Relaxed point defects in TiTaC2 (R-3m)

Each is one defect in a periodic cell, named by the atoms that it adds and removes. Nearby atoms may have rearranged, and its site needn't be the most stable one. Unless it was free, the lattice is the bulk crystal's, which may come from another functional.

Cu in place of one Ti atom (C30CuTa15Ti14), relaxed in r2SCAN:
60
Lattice="4.6713 -6.2929 -5.0697 3.1142 -7.1919 5.0697 -7.7855 -0.899 -5.0697" pbc="T T T"
Ta -1.587 -8.081 -7.636
Ta -3.115 -5.422 -7.635
C -1.558 -9.888 -6.322
C -3.117 -7.193 -6.32
C -0.004 -7.194 -6.32
C -4.671 -4.495 -6.324
Ti -1.538 -11.72 -5.063
Ti 1.55 -11.693 -5.068
Ti 0.008 -8.988 -5.09
Ti 3.125 -8.963 -5.063
Ti -1.558 -6.296 -5.076
Ti 1.587 -6.299 -5.053
Ti -3.117 -3.599 -5.089
C 1.604 -13.454 -3.774
C 0.008 -10.795 -3.823
C 3.12 -10.791 -3.809
C -1.553 -8.091 -3.819
C 1.558 -8.09 -3.815
C 4.658 -8.14 -3.778
C -3.115 -5.394 -3.822
C -0.005 -5.392 -3.805
C 3.067 -5.378 -3.772
C -4.684 -2.695 -3.834
C -1.559 -2.696 -3.817
Ta -1.536 -9.903 -2.565
Ta 3.133 -7.185 -2.565
Ta -4.682 -4.477 -2.562
Ta -3.146 -1.801 -2.563
Ta 3.139 -12.588 -2.505
Ta 1.576 -9.894 -2.539
Ta 4.683 -9.915 -2.497
Ta -3.126 -7.197 -2.519
Ta 0.004 -7.189 -2.532
Ta -1.572 -4.487 -2.523
Ta 1.533 -4.473 -2.496
C -3.067 -9.018 -1.291
C 0.005 -8.991 -1.259
C -4.671 -6.239 -1.285
C -3.121 -3.593 -1.255
C -1.604 -0.932 -1.282
C 1.559 -11.689 -1.247
C 4.679 -11.698 -1.229
C 3.115 -8.993 -1.242
C -1.558 -6.293 -1.25
C 1.552 -6.291 -1.245
C -0.012 -3.587 -1.237
Cu -4.396 -7.926 -0.087
Ti 3.12 -10.789 0.026
Ti -1.572 -8.088 -0.011
Ti 1.565 -8.089 0.007
Ti 4.666 -8.09 0
Ti -0.008 -5.39 0.026
Ti 3.115 -5.399 0.002
Ti 1.532 -2.668 0.004
C 4.67 -9.89 1.261
C 0.004 -7.193 1.255
C 3.115 -7.192 1.255
C 1.556 -4.498 1.259
Ta 3.1 -8.965 2.575
Ta 1.579 -6.313 2.575

Cu in place of one Ta atom (C30CuTa14Ti15), relaxed in r2SCAN:
60
Lattice="4.6713 -6.2929 -5.0697 3.1142 -7.1919 5.0697 -7.7855 -0.899 -5.0697" pbc="T T T"
Ta -1.546 -8.095 -7.603
Ta -3.116 -5.385 -7.604
C -1.551 -9.888 -6.317
C -3.109 -7.189 -6.311
C 0.011 -7.192 -6.326
C -4.667 -4.49 -6.319
Ti 0.027 -9.008 -5.094
Ti 1.562 -6.291 -5.065
Ti -3.125 -3.572 -5.091
Ti -3.119 -8.959 -5.033
Ti -4.639 -6.305 -5.028
Ti -1.572 -6.296 -5.043
Ti -6.211 -3.62 -5.037
C 1.56 -13.483 -3.823
C -0.001 -10.784 -3.812
C 3.125 -10.787 -3.804
C -1.51 -8.111 -3.848
C 1.564 -8.089 -3.818
C 4.679 -8.093 -3.802
C -0.002 -5.392 -3.816
C 3.11 -5.388 -3.805
C -3.106 -5.343 -3.845
C -4.667 -2.699 -3.81
C -1.556 -2.694 -3.818
Cu -3.097 -7.18 -2.74
Ta 1.549 -9.882 -2.555
Ta -3.092 -1.802 -2.552
Ta 3.126 -12.589 -2.541
Ta 4.687 -9.892 -2.509
Ta -1.594 -9.835 -2.53
Ta -0.057 -7.181 -2.54
Ta 3.113 -7.185 -2.526
Ta -4.63 -4.547 -2.522
Ta -1.574 -4.533 -2.529
Ta 1.543 -4.486 -2.51
C 1.559 -11.682 -1.258
C -0.006 -8.981 -1.255
C 3.111 -8.986 -1.256
C 1.559 -6.293 -1.251
C 4.671 -11.684 -1.242
C -3.115 -9.035 -1.214
C -4.711 -6.269 -1.209
C -1.512 -6.264 -1.217
C -3.105 -3.601 -1.247
C 0.007 -3.595 -1.241
C -1.548 -0.896 -1.242
Ti 3.098 -10.779 0.018
Ti 6.205 -10.763 0.037
Ti -4.643 -8.08 -0.022
Ti -1.586 -8.072 -0.036
Ti 1.534 -8.086 -0.022
Ti -3.102 -5.426 -0.031
Ti 0.036 -5.391 0.032
Ti -1.533 -2.701 -0.008
C 3.076 -7.217 1.23
C 4.668 -9.878 1.259
C 0.007 -7.189 1.261
C 1.573 -4.501 1.268
Ta 3.14 -8.948 2.548
Ta 1.623 -6.297 2.559

Cu in place of one C atom (C29CuTa15Ti15), relaxed in r2SCAN:
60
Lattice="4.6713 -6.2929 -5.0697 3.1142 -7.1919 5.0697 -7.7855 -0.899 -5.0697" pbc="T T T"
Ta -1.456 -8.145 -7.702
Ta -3.115 -5.285 -7.705
C -1.556 -9.893 -6.324
C 0.005 -7.192 -6.327
C -4.674 -4.491 -6.321
Cu -3.116 -7.192 -6.158
Ti -0.006 -8.988 -5.07
Ti 1.581 -6.285 -5.102
Ti -3.117 -3.604 -5.071
Ti -1.393 -6.2 -4.97
C 1.559 -13.485 -3.829
C 0.003 -10.776 -3.833
C 3.113 -10.791 -3.819
C -1.554 -8.092 -3.827
C 1.55 -8.099 -3.834
C 4.67 -8.089 -3.826
C -3.11 -5.391 -3.825
C 0.021 -5.379 -3.802
C 3.117 -5.395 -3.826
C -4.656 -2.7 -3.834
C -1.558 -2.697 -3.818
Ta -3.116 -7.192 -2.575
Ta 3.022 -7.248 -2.637
Ta 3.103 -12.596 -2.532
Ta -1.559 -9.875 -2.512
Ta 1.57 -9.897 -2.521
Ta 4.671 -9.88 -2.533
Ta -0.016 -7.197 -2.505
Ta -4.657 -4.503 -2.514
Ta -1.566 -4.484 -2.515
Ta 1.566 -4.5 -2.528
Ta -3.098 -1.791 -2.535
C 1.562 -11.689 -1.253
C 4.675 -11.69 -1.259
C -3.117 -8.984 -1.26
C -4.668 -6.296 -1.26
C -1.563 -6.293 -1.253
C -3.113 -3.595 -1.25
C -0.006 -3.593 -1.254
C -1.558 -0.899 -1.254
C 0 -8.99 -1.249
C 3.113 -8.991 -1.249
C 1.551 -6.292 -1.248
Ti 3.105 -10.782 -0.012
Ti 6.232 -10.809 -0.026
Ti -4.669 -8.089 -0.001
Ti -1.55 -8.074 -0.012
Ti 1.569 -8.079 -0.008
Ti -3.093 -5.402 -0.017
Ti -0.026 -5.399 0
Ti -1.549 -2.711 -0.022
Ti 1.535 -2.685 -0.024
Ti 4.676 -8.281 0.096
Ti 2.942 -5.297 0.091
C -0.001 -7.193 1.249
C 3.111 -7.194 1.245
C 4.669 -9.917 1.265
C 1.527 -4.483 1.263
Ta 3.095 -8.983 2.544
Ta 1.55 -6.304 2.537
